Relaxed surfaces of PdCrO2 (R-3m)

Miller indices refer to the conventional cell with roughly a = 2.9 Å, c = 18.1 Å. A slab's termination, or an adsorbate's site, needn't be the most stable one. Unless it was free, the lattice is the bulk crystal's, which may come from another functional.

A (01-12) slab (8 Cr, 16 O and 8 Pd atoms), relaxed in RPBE:
32
Lattice="5.9151 0 0 0 6.3833 0 0 0 22.8547" pbc="T T F"
O 1.461 3.746 7.18
O 4.419 3.746 7.18
Cr 2.932 2.681 7.777
Cr 5.89 2.681 7.777
Pd 1.459 5.683 7.79
Pd 4.417 5.683 7.79
O 1.456 1.343 8.216
O 4.413 1.343 8.216
O 0.025 3.016 9.662
O 2.983 3.016 9.662
Cr 1.509 1.762 10.165
Cr 4.466 1.762 10.165
Pd 0.026 4.982 10.21
Pd 2.984 4.982 10.21
O 0.022 0.563 10.74
O 2.979 0.563 10.74
O 1.457 2.282 12.115
O 4.415 2.282 12.115
Pd 1.453 4.247 12.645
Pd 4.41 4.247 12.645
Cr 2.928 1.083 12.69
Cr 5.885 1.083 12.69
O 1.454 6.213 13.193
O 4.411 6.213 13.193
O 0.023 1.502 14.639
O 2.981 1.502 14.639
Cr 1.504 0.165 15.077
Cr 4.461 0.165 15.077
Pd 0.02 3.546 15.065
Pd 2.977 3.546 15.065
O 0.018 5.482 15.675
O 2.975 5.482 15.675

A (01-12) slab with C added as an adsorbate (1 C, 16 Cr, 32 O and 16 Pd atoms, net moment 0.1 μB), relaxed in RPBE with the first 32 atoms held:
65
Lattice="5.9151 6.3833 0 -5.9151 6.3833 0 0 0 22.8547" pbc="T T F"
O -1.496 3.746 5.93
O 1.461 3.746 5.93
O -1.496 10.13 5.93
O 1.461 10.13 5.93
Cr -0.025 2.681 6.527
Pd -4.456 5.683 6.54
Pd -1.499 5.683 6.54
Pd 1.459 5.683 6.54
Pd 4.417 5.683 6.54
Cr -2.983 9.064 6.527
Cr -0.025 9.064 6.527
Cr 2.932 9.064 6.527
O -4.46 7.726 6.966
O -1.502 7.726 6.966
O 1.456 7.726 6.966
O 4.413 7.726 6.966
O 0.025 3.016 8.412
O -2.933 9.399 8.412
O 0.025 9.399 8.412
O 2.983 9.399 8.412
Cr -1.449 1.762 8.915
Cr 1.509 1.762 8.915
Cr -1.449 8.146 8.915
Cr 1.509 8.146 8.915
Pd -2.932 4.982 8.96
Pd 0.026 4.982 8.96
Pd 2.984 4.982 8.96
Pd 0.026 11.365 8.96
O 0.022 0.563 9.49
O -2.936 6.946 9.49
O 0.022 6.946 9.49
O 2.979 6.946 9.49
O -1.507 2.292 10.864
O 1.454 2.29 10.863
O -1.504 8.676 10.853
O 1.454 8.679 10.853
Cr -0.035 1.086 11.425
Pd -1.5 4.27 11.405
Pd 1.449 4.266 11.407
Cr -2.975 7.471 11.44
Cr -0.03 7.466 11.432
Cr 2.908 7.471 11.434
Pd -1.515 10.644 11.391
Pd 1.457 10.646 11.389
O -4.458 6.225 11.946
O 4.396 6.226 11.949
O -1.498 6.239 11.984
O 1.443 6.238 11.987
O 0.002 7.991 13.305
O 0.009 1.468 13.375
O -2.952 7.935 13.401
O 2.967 7.933 13.396
Pd -2.932 3.592 13.824
Pd 2.945 3.593 13.826
Cr -4.419 6.558 13.839
Cr 4.439 6.554 13.842
Pd 0.006 9.985 13.792
Pd 0.005 3.422 13.874
Cr -1.509 6.714 13.926
Cr 1.525 6.712 13.926
O 0.008 5.413 14.401
O -2.933 5.535 14.438
O 2.941 5.536 14.44
O 0.005 11.896 14.447
C 0.007 6.459 15.237

A (01-12) slab with CH3 added as an adsorbate (1 C, 16 Cr, 3 H, 32 O and 16 Pd atoms, net moment 0.5 μB), relaxed in RPBE with the first 32 atoms held:
68
Lattice="5.9151 6.3833 0 -5.9151 6.3833 0 0 0 22.8547" pbc="T T F"
O -1.496 3.746 5.93
O 1.461 3.746 5.93
O -1.496 10.13 5.93
O 1.461 10.13 5.93
Cr -0.025 2.681 6.527
Pd -4.456 5.683 6.54
Pd -1.499 5.683 6.54
Pd 1.459 5.683 6.54
Pd 4.417 5.683 6.54
Cr -2.983 9.064 6.527
Cr -0.025 9.064 6.527
Cr 2.932 9.064 6.527
O -4.46 7.726 6.966
O -1.502 7.726 6.966
O 1.456 7.726 6.966
O 4.413 7.726 6.966
O 0.025 3.016 8.412
O -2.933 9.399 8.412
O 0.025 9.399 8.412
O 2.983 9.399 8.412
Cr -1.449 1.762 8.915
Cr 1.509 1.762 8.915
Cr -1.449 8.146 8.915
Cr 1.509 8.146 8.915
Pd -2.932 4.982 8.96
Pd 0.026 4.982 8.96
Pd 2.984 4.982 8.96
Pd 0.026 11.365 8.96
O 0.022 0.563 9.49
O -2.936 6.946 9.49
O 0.022 6.946 9.49
O 2.979 6.946 9.49
O -1.498 2.289 10.857
O 1.471 2.277 10.863
O -1.496 8.67 10.858
O 1.454 8.666 10.861
Cr -0.022 1.093 11.433
Pd 1.46 4.247 11.387
Pd -1.495 4.275 11.369
Cr -0.056 7.444 11.445
Cr 2.926 7.476 11.433
Pd -1.5 10.636 11.386
Pd 1.461 10.634 11.387
Cr -2.947 7.443 11.461
O -4.452 6.218 11.939
O -1.494 6.218 11.935
O 1.454 6.216 11.938
O 4.415 6.221 11.933
O 0.031 1.519 13.384
O -2.91 7.904 13.389
O 0.01 7.898 13.383
O 2.985 7.901 13.382
Pd -2.922 3.566 13.78
Pd 0.011 3.567 13.781
Pd 2.974 3.563 13.789
Cr -4.394 6.566 13.819
Cr 1.498 6.571 13.818
Cr 4.468 6.56 13.815
Pd 0.04 9.942 13.785
Cr -1.45 6.643 14.117
O -2.944 5.484 14.41
O 0.023 5.488 14.404
O 2.978 5.501 14.396
O 0.029 11.88 14.393
C -1.457 7.414 16.035
H -2.347 8.036 16.216
H -0.559 8.019 16.23
H -1.471 6.554 16.72

A (01-12) slab with CH3 added as an adsorbate (1 C, 16 Cr, 3 H, 32 O and 16 Pd atoms, net moment 0.1 μB), relaxed in RPBE with the first 32 atoms held:
68
Lattice="5.9151 6.3833 0 -5.9151 6.3833 0 0 0 22.8547" pbc="T T F"
O -1.496 3.746 5.93
O 1.461 3.746 5.93
O -1.496 10.13 5.93
O 1.461 10.13 5.93
Cr -0.025 2.681 6.527
Pd -4.456 5.683 6.54
Pd -1.499 5.683 6.54
Pd 1.459 5.683 6.54
Pd 4.417 5.683 6.54
Cr -2.983 9.064 6.527
Cr -0.025 9.064 6.527
Cr 2.932 9.064 6.527
O -4.46 7.726 6.966
O -1.502 7.726 6.966
O 1.456 7.726 6.966
O 4.413 7.726 6.966
O 0.025 3.016 8.412
O -2.933 9.399 8.412
O 0.025 9.399 8.412
O 2.983 9.399 8.412
Cr -1.449 1.762 8.915
Cr 1.509 1.762 8.915
Cr -1.449 8.146 8.915
Cr 1.509 8.146 8.915
Pd -2.932 4.982 8.96
Pd 0.026 4.982 8.96
Pd 2.984 4.982 8.96
Pd 0.026 11.365 8.96
O 0.022 0.563 9.49
O -2.936 6.946 9.49
O 0.022 6.946 9.49
O 2.979 6.946 9.49
O -1.499 2.285 10.861
O 1.46 2.285 10.861
O -1.495 8.664 10.866
O 1.455 8.663 10.866
Cr -0.026 1.09 11.442
Pd -1.504 4.251 11.387
Pd 1.46 4.251 11.389
Cr -2.988 7.466 11.437
Cr -0.026 7.472 11.44
Cr 2.933 7.466 11.437
Pd -1.481 10.63 11.402
Pd 1.436 10.628 11.405
O -4.465 6.215 11.949
O -1.501 6.217 11.94
O 1.458 6.217 11.942
O 4.423 6.215 11.948
O 0.031 1.508 13.394
O -2.934 7.888 13.388
O 0.031 7.889 13.409
O 2.996 7.888 13.389
Pd 0.028 3.547 13.821
Pd -2.898 3.552 13.803
Pd 2.957 3.553 13.802
Cr -1.447 6.55 13.825
Cr 1.513 6.545 13.827
Cr -4.402 6.553 13.829
Cr 4.467 6.557 13.83
Pd 0.031 9.909 13.97
O -2.926 5.485 14.428
O 0.028 5.483 14.427
O 2.98 5.485 14.429
O 0.029 11.89 14.472
C 0.026 9.468 15.985
H 0.082 8.381 16.119
H -0.908 9.878 16.386
H 0.898 9.975 16.411

A (01-12) slab (16 Cr, 32 O and 16 Pd atoms), relaxed in RPBE with the first 32 atoms held:
64
Lattice="5.9151 6.3833 0 -5.9151 6.3833 0 0 0 22.8547" pbc="T T F"
O -1.496 3.746 5.93
O 1.461 3.746 5.93
O -1.496 10.13 5.93
O 1.461 10.13 5.93
Cr -0.025 2.681 6.527
Pd -4.456 5.683 6.54
Pd -1.499 5.683 6.54
Pd 1.459 5.683 6.54
Pd 4.417 5.683 6.54
Cr -2.983 9.064 6.527
Cr -0.025 9.064 6.527
Cr 2.932 9.064 6.527
O -4.46 7.726 6.966
O -1.502 7.726 6.966
O 1.456 7.726 6.966
O 4.413 7.726 6.966
O 0.025 3.016 8.412
O -2.933 9.399 8.412
O 0.025 9.399 8.412
O 2.983 9.399 8.412
Cr -1.449 1.762 8.915
Cr 1.509 1.762 8.915
Cr -1.449 8.146 8.915
Cr 1.509 8.146 8.915
Pd -2.932 4.982 8.96
Pd 0.026 4.982 8.96
Pd 2.984 4.982 8.96
Pd 0.026 11.365 8.96
O 0.022 0.563 9.49
O -2.936 6.946 9.49
O 0.022 6.946 9.49
O 2.979 6.946 9.49
O -1.499 2.284 10.862
O 1.458 2.284 10.862
O -1.499 8.668 10.862
O 1.457 8.668 10.862
Cr -0.028 1.086 11.438
Pd -1.502 4.25 11.393
Pd 1.455 4.25 11.392
Cr -2.985 7.47 11.439
Cr -0.028 7.468 11.438
Cr 2.929 7.47 11.438
Pd -1.503 10.634 11.394
Pd 1.456 10.634 11.393
O -4.457 6.217 11.941
O -1.501 6.216 11.942
O 1.458 6.216 11.941
O 4.414 6.217 11.941
O 0.025 1.51 13.387
O -2.93 7.894 13.389
O 0.024 7.893 13.386
O 2.98 7.894 13.389
Pd -2.935 3.554 13.818
Pd 0.024 3.553 13.817
Pd 2.983 3.554 13.817
Cr -4.411 6.557 13.826
Cr -1.453 6.555 13.828
Cr 1.503 6.556 13.826
Cr 4.461 6.558 13.825
Pd 0.024 9.938 13.807
O -2.938 5.491 14.426
O 0.021 5.49 14.425
O 2.977 5.492 14.424
O 0.02 11.873 14.419

A (01-12) slab (12 Cr, 24 O and 12 Pd atoms), relaxed in r2SCAN:
48
Lattice="5.8097 0 0 0 6.294 0 0 0 27.5753" pbc="T T F"
O 0.017 4.403 7.183
O 2.922 4.403 7.183
Cr 1.472 3.318 7.738
Cr 4.377 3.318 7.738
Pd 0.018 0.002 7.802
Pd 2.923 0.002 7.802
O 0.02 2.009 8.191
O 2.925 2.009 8.191
O 1.432 3.683 9.605
O 4.337 3.683 9.604
Cr 2.881 2.452 10.108
Cr 5.786 2.452 10.108
Pd 1.433 5.614 10.154
Pd 4.337 5.614 10.154
O 1.433 1.252 10.667
O 4.338 1.252 10.667
O 0.019 2.977 12.016
O 2.924 2.977 12.016
Cr 1.476 1.771 12.567
Cr 4.381 1.771 12.567
Pd 0.018 4.914 12.567
Pd 2.923 4.914 12.567
O 0.02 0.556 13.111
O 2.925 0.556 13.111
O 1.433 2.288 14.464
O 4.338 2.288 14.464
Cr 2.881 1.073 15.008
Cr 5.786 1.073 15.008
Pd 1.434 4.224 15.008
Pd 4.339 4.224 15.008
O 1.434 6.161 15.559
O 4.339 6.161 15.559
O 0.019 1.592 16.908
O 2.924 1.592 16.908
Pd 0.02 3.524 17.421
Pd 2.925 3.524 17.421
Cr 1.476 0.392 17.467
Cr 4.381 0.392 17.467
O 0.02 5.455 17.971
O 2.925 5.455 17.971
O 1.432 0.835 19.384
O 4.337 0.835 19.384
Pd 1.434 2.842 19.774
Pd 4.339 2.842 19.774
Cr 2.885 5.82 19.837
Cr 5.79 5.82 19.837
O 1.435 4.735 20.393
O 4.34 4.735 20.393

A (01-18) slab (16 Cr, 32 O and 16 Pd atoms), relaxed in r2SCAN:
64
Lattice="5.8097 0 0 0 9.0958 0 0 0 26.4884" pbc="T T F"
O 1.431 5.664 7.157
O 4.335 5.664 7.157
Cr 2.889 6.921 7.462
Cr 5.794 6.921 7.462
O 1.439 8.191 7.509
O 4.344 8.191 7.509
Pd 0.017 1.963 7.556
Pd 2.922 1.963 7.556
O 0.028 3.605 8.794
O 2.932 3.605 8.794
Cr 1.474 4.926 8.937
Cr 4.379 4.926 8.937
Pd 1.443 0.286 9.09
Pd 4.348 0.286 9.09
O 0.013 6.242 9.233
O 2.917 6.242 9.233
O 1.441 1.71 10.536
O 4.346 1.71 10.536
Cr 2.89 3.044 10.689
Cr 5.795 3.044 10.689
Pd 0.017 7.567 10.733
Pd 2.922 7.567 10.733
O 1.442 4.351 10.865
O 4.347 4.351 10.865
O 0.019 8.921 12.211
O 2.924 8.921 12.211
Cr 1.476 1.147 12.403
Cr 4.381 1.147 12.403
Pd 1.437 5.671 12.388
Pd 4.342 5.671 12.388
O 0.019 2.467 12.587
O 2.924 2.467 12.587
O 1.433 6.997 13.902
O 4.338 6.997 13.902
Pd 0.016 3.793 14.101
Pd 2.921 3.793 14.101
Cr 2.881 8.317 14.085
Cr 5.786 8.317 14.085
O 1.433 0.543 14.277
O 4.338 0.543 14.277
O 0.011 5.113 15.624
O 2.916 5.113 15.624
Pd 1.435 1.897 15.756
Pd 4.34 1.897 15.756
Cr 1.467 6.42 15.8
Cr 4.372 6.42 15.8
O 0.012 7.753 15.953
O 2.916 7.753 15.953
O 1.44 3.222 17.255
O 4.345 3.222 17.255
Pd 0.009 0.082 17.398
Pd 2.914 0.082 17.398
Cr 2.883 4.538 17.551
Cr 5.788 4.538 17.551
O 1.425 5.859 17.694
O 4.33 5.859 17.694
Pd 1.435 7.501 18.933
Pd 4.34 7.501 18.933
O 0.013 1.273 18.979
O 2.918 1.273 18.979
Cr 1.468 2.543 19.026
Cr 4.373 2.543 19.026
O 0.022 3.8 19.332
O 2.927 3.8 19.332

A (1 1 -2 12) slab (12 Cr, 24 O and 12 Pd atoms), relaxed in r2SCAN:
48
Lattice="5.0741 0 0 1.7118 8.3927 0 0 0 26.5253" pbc="T T F"
O 2.781 4.558 7.061
Pd 5.155 2.334 7.757
O 4.105 7.518 7.765
Cr 3.535 5.689 8.014
O 5.288 5.379 8.241
Pd 2.651 3.136 8.508
Cr 5.817 7.171 8.592
O 5.014 0.527 8.81
O 2.449 6.46 9.304
Cr 3.348 8.209 9.484
Pd 5.182 4.067 9.713
O 2.518 1.556 9.839
O 5.028 7.484 10.277
Cr 4.199 0.843 10.599
Pd 2.507 5.032 10.715
O 5.071 2.56 11.015
O 0.819 0.079 11.273
Cr 1.69 1.792 11.645
Pd 5.043 6.046 11.715
O 2.539 3.536 12.033
O 3.379 1.088 12.374
Pd 2.525 7.039 12.725
Cr 4.223 2.84 12.759
O 5.05 4.601 13.108
O 0.849 2.085 13.416
Cr 1.676 3.847 13.764
Pd 5.086 8.04 13.798
O 2.52 5.599 14.15
O 3.36 3.15 14.491
Pd 0.856 0.641 14.808
Cr 4.209 4.895 14.878
O 5.08 6.607 15.25
O 5.902 4.127 15.508
Pd 3.392 1.655 15.808
Cr 1.7 5.843 15.924
O 2.582 7.595 16.246
O 3.38 5.131 16.685
Pd 0.717 2.619 16.81
Cr 4.263 6.871 17.039
O 3.45 0.226 17.22
O 5.959 6.16 17.713
Cr 1.794 7.908 17.932
Pd 3.248 3.55 18.016
O 0.611 1.308 18.282
Cr 2.364 0.998 18.51
Pd 5.818 4.352 18.766
O 3.506 7.561 18.759
O 3.118 2.128 19.462

A (0 1 -1 14) slab (20 Cr, 40 O and 20 Pd atoms), relaxed in r2SCAN:
80
Lattice="5.8097 0 0 0 13.3171 0 0 0 25.702" pbc="T T F"
O 0.047 6.074 7.244
O 2.952 6.074 7.244
Cr 1.468 7.212 7.833
Cr 4.373 7.212 7.833
Pd 0.029 0.018 7.89
Pd 2.934 0.018 7.89
O 0.021 8.427 8.162
O 2.925 8.427 8.162
O 1.443 3.694 8.288
O 4.348 3.694 8.288
Cr 0.013 4.866 8.711
Cr 2.918 4.866 8.711
Pd 1.431 11.29 8.912
Pd 4.336 11.29 8.912
O 0.032 1.391 9.446
O 2.937 1.391 9.446
O 1.469 6.096 9.355
O 4.374 6.096 9.355
Cr 1.47 2.652 9.905
Cr 4.375 2.652 9.905
Pd 0.013 9.227 9.972
Pd 2.918 9.227 9.972
O 0.008 3.862 10.452
O 2.913 3.862 10.452
O 1.433 12.478 10.634
O 4.338 12.478 10.634
Cr 2.896 0.397 11.126
Cr 5.801 0.397 11.126
Pd 1.451 7.003 11.132
Pd 4.356 7.003 11.132
O 1.447 1.618 11.635
O 4.352 1.618 11.635
O 0.014 10.191 11.759
O 2.919 10.191 11.759
Pd 0.014 4.748 12.262
Pd 2.919 4.748 12.262
Cr 1.47 11.424 12.274
Cr 4.375 11.424 12.274
O 0.013 12.651 12.794
O 2.918 12.651 12.794
O 1.439 7.924 12.908
O 4.344 7.924 12.908
Pd 1.438 2.51 13.44
Pd 4.343 2.51 13.44
Cr 2.887 9.15 13.428
Cr 5.792 9.15 13.428
O 1.438 10.384 13.943
O 4.343 10.384 13.943
O 0.005 5.64 14.067
O 2.91 5.64 14.067
Pd 0.002 0.255 14.57
Pd 2.907 0.255 14.57
Cr 1.461 6.861 14.576
Cr 4.366 6.861 14.576
O 0.019 8.097 15.068
O 2.924 8.097 15.068
O 1.445 3.395 15.25
O 4.35 3.395 15.25
Pd 1.439 11.348 15.73
Pd 4.344 11.348 15.73
Cr 2.887 4.606 15.797
Cr 5.792 4.606 15.797
O 2.888 1.162 16.347
O 5.793 1.162 16.347
O 1.421 5.866 16.256
O 4.325 5.866 16.256
Pd 0.021 9.284 16.79
Pd 2.926 9.284 16.79
Cr 1.44 2.392 16.991
Cr 4.345 2.392 16.991
O 0.01 3.563 17.414
O 2.915 3.563 17.414
O 1.432 12.147 17.54
O 4.337 12.147 17.54
Pd 1.423 7.24 17.812
Pd 4.328 7.24 17.812
Cr 2.889 0.045 17.869
Cr 5.794 0.045 17.869
O 1.406 1.183 18.458
O 4.31 1.183 18.458

A (11-20) slab (8 Cr, 16 O and 8 Pd atoms), relaxed in r2SCAN:
32
Lattice="5.0741 0 0 1.7118 6.0568 0 0 0 24.4875" pbc="T T F"
O 2.442 1.992 7.171
O 4.344 4.065 7.171
Cr 0.856 3.028 7.321
Pd 2.537 0 7.406
Cr 3.393 3.028 8.499
Pd 0 0 8.622
O 5.068 2.002 8.624
O 1.718 4.055 8.624
O 2.54 2.017 10.039
O 4.246 4.04 10.039
Pd 2.537 0 10.091
Cr 0.856 3.028 10.109
O 5.078 2.01 11.542
Cr 3.393 3.028 11.482
O 1.708 4.046 11.542
Pd 0 0 11.559
Pd 2.537 0 12.929
O 2.541 2.01 12.946
O 4.245 4.046 12.946
Cr 0.856 3.028 13.006
Pd 0 0 14.397
O 5.077 2.017 14.448
Cr 3.393 3.028 14.379
O 1.709 4.04 14.448
Pd 2.537 0 15.865
O 2.531 2.002 15.863
O 4.255 4.055 15.863
Cr 0.856 3.028 15.988
Pd 0 0 17.082
Cr 3.393 3.028 17.166
O 4.979 1.992 17.316
O 1.807 4.065 17.316

A (11-20) slab (8 Cr, 16 O and 8 Pd atoms), relaxed in r2SCAN:
32
Lattice="5.0741 0 0 1.7118 6.0568 0 0 0 24.4946" pbc="T T F"
O 4.985 1.996 7.209
O 1.801 4.061 7.209
Cr 3.393 3.028 7.274
Pd 0 0 7.444
Cr 0.856 3.028 8.547
Pd 2.537 0 8.591
O 2.531 2.003 8.59
O 4.255 4.054 8.59
Pd 0 0 10.132
O 5.076 2.018 10.081
Cr 3.393 3.028 10.066
O 1.71 4.039 10.081
Pd 2.537 0 11.528
O 2.541 2.011 11.507
Cr 0.856 3.028 11.531
O 4.245 4.046 11.507
Pd 0 0 12.967
O 5.078 2.01 12.987
Cr 3.393 3.028 12.964
O 1.708 4.046 12.987
Pd 2.537 0 14.362
O 2.539 2.018 14.414
Cr 0.856 3.028 14.428
O 4.247 4.039 14.414
Pd 0 0 15.904
O 5.068 2.003 15.905
Cr 3.393 3.028 15.948
O 1.718 4.054 15.905
Pd 2.537 0 17.05
Cr 0.856 3.028 17.222
O 2.448 1.996 17.286
O 4.338 4.061 17.286
